Relaxed crystal structures

In3AlO6 (Ia-3), relaxed in r2SCAN+rVV10:
{"group": "Ia-3", "cell": {"a": 9.819}, "sites": [["Al", "8b", 0.25, 0.25, 0.25], ["In", "24d", 0.4633, 0, 0.25], ["O", "48e", 0.3801, 0.1674, 0.3775]]}

In12Al4O24F (R-3), no spin, relaxed in r2SCAN+rVV10:
{"group": "R-3", "cell": {"a": 13.998, "c": 8.409}, "sites": [["F", "3a", 0, 0, 0], ["Al", "3b", 0, 0, 0.5], ["Al", "9d", 0.5, 0, 0.5], ["In", "18f", 0.775, 0.0135, 0.4778], ["In", "18f", 0.8936, 0.8251, 0.8606], ["O", "18f", 0.9302, 0.0692, 0.6174], ["O", "18f", 0.8134, 0.9335, 0.8829], ["O", "18f", 0.5171, 0.9862, 0.2684], ["O", "18f", 0.0662, 0.6754, 0.8913]]}

In16O24F (R-3), no spin, relaxed in r2SCAN+rVV10:
{"group": "R-3", "cell": {"a": 14.466, "c": 8.669}, "sites": [["F", "3a", 0, 0, 0], ["In", "3b", 0, 0, 0.5], ["In", "9d", 0.5, 0, 0.5], ["In", "18f", 0.7734, 0.0126, 0.4799], ["In", "18f", 0.8943, 0.8254, 0.8587], ["O", "18f", 0.921, 0.0735, 0.619], ["O", "18f", 0.826, 0.9362, 0.8884], ["O", "18f", 0.5177, 0.9903, 0.2502], ["O", "18f", 0.062, 0.6659, 0.9018]]}

CaAl2O4 (P21/c), relaxed in r2SCAN+rVV10:
{"group": "P2_1/c", "cell": {"a": 7.889, "b": 8.575, "c": 10.255, "beta": 94.97}, "sites": [["Ca", "4e", 0.5358, 0.2396, 0.8528], ["Ca", "4e", 1.0019, 0.2122, 0.871], ["Al", "4e", 0.2929, 0.1085, 0.1165], ["Al", "4e", 0.3031, 0.9025, 0.8905], ["Al", "4e", 0.1782, 0.0549, 0.6388], ["Al", "4e", 0.2269, 0.9408, 0.3686], ["O", "4e", 0.4886, 0.1583, 0.0604], ["O", "4e", 0.9776, -0.0174, 0.6703], ["O", "4e", 0.2129, 0.9347, 0.0397], ["O", "4e", 0.2828, 0.0763, 0.7982], ["O", "4e", 0.2726, 0.9217, 0.538], ["O", "4e", 0.3527, 0.0652, 0.2822], ["O", "4e", 0.149, 0.2578, 0.0734], ["O", "4e", 0.2292, 0.7446, 0.7918]]}
